Relaxed structures: R-3m SrNiF6(10-10) on P42/mnm SnO2(110)

1 cell of SrNiF6(10-10) on 2 of SnO2(110), with [0001] along [001]; the film is strained by −2.9% and −4.6% in the plane and +4.7% along its normal. The learned potential PET-MAD placed the film on the substrate, for up to three pairs of terminations. DFT then relaxed up to 6 Å on each side of the interface, with the rest of the substrate held and the rest of the film rigid, and the same atoms of each slab alone.

The strained slab of R-3m SrNiF6(10-10) alone (54 F, 9 Ni and 9 Sr atoms), relaxed in r2SCAN+rVV10:
72
Lattice="6.4097 0 0 0 6.7203 0 0 0 33.6" pbc="T T F"
F 5.873 0.599 6.841
F 3.67 6.066 7.369
F 3.673 1.723 7.609
Ni 4.744 0.463 8.197
Sr 1.569 0.481 8.402
F 5.814 5.873 8.816
F 3.728 3.954 9.044
F 5.794 1.646 9.052
F 1.587 2.699 9.508
F 3.707 0.325 9.643
F 1.576 5.085 9.691
Ni 2.62 3.841 10.39
Sr 5.799 3.841 10.421
F 1.568 0.535 11.135
F 3.636 2.571 11.071
F 3.631 4.984 11.269
F 5.865 6.014 11.747
F 5.853 1.703 11.813
F 1.503 3.749 11.768
Ni 0.491 0.487 12.539
Sr 3.7 0.479 12.521
F 1.542 1.669 13.302
F 5.846 3.854 13.265
F 1.545 6 13.281
F 5.823 0.471 13.94
F 3.716 2.647 13.89
F 3.718 5.043 13.905
Sr 1.562 3.841 14.656
Ni 4.766 3.84 14.657
F 3.71 0.49 15.375
F 5.818 2.64 15.409
F 5.815 5.029 15.43
F 1.582 1.683 16.033
F 1.58 6.008 16.018
F 3.686 3.831 16.068
Ni 2.63 0.48 16.785
Sr 5.835 0.481 16.784
F 1.573 3.851 17.503
F 3.681 6 17.537
F 3.678 1.669 17.558
F 5.853 2.647 18.146
F 1.55 0.471 18.196
F 5.855 5.043 18.161
Ni 0.493 3.84 18.913
Sr 3.698 3.841 18.912
F 5.846 0.49 19.631
F 1.545 2.64 19.665
F 1.542 5.029 19.686
F 3.718 1.683 20.289
F 5.823 3.831 20.324
F 3.716 6.008 20.274
Sr 1.554 0.482 21.036
Ni 4.764 0.479 21.042
F 5.799 1.68 21.828
F 3.755 3.867 21.828
F 5.805 5.989 21.799
F 3.682 0.465 22.447
F 1.633 2.64 22.41
F 1.63 5.078 22.463
Ni 2.642 3.842 23.217
Sr 5.874 3.843 23.173
F 1.541 0.524 24.038
F 3.677 2.634 23.985
F 3.671 5.026 24.036
F 1.528 3.809 24.576
F 5.879 5.962 24.707
F 5.872 1.764 24.768
Sr 3.683 0.483 25.232
Ni 0.504 0.488 25.492
F 1.572 1.665 26.247
F 1.575 5.996 26.183
F 5.75 0.453 26.829
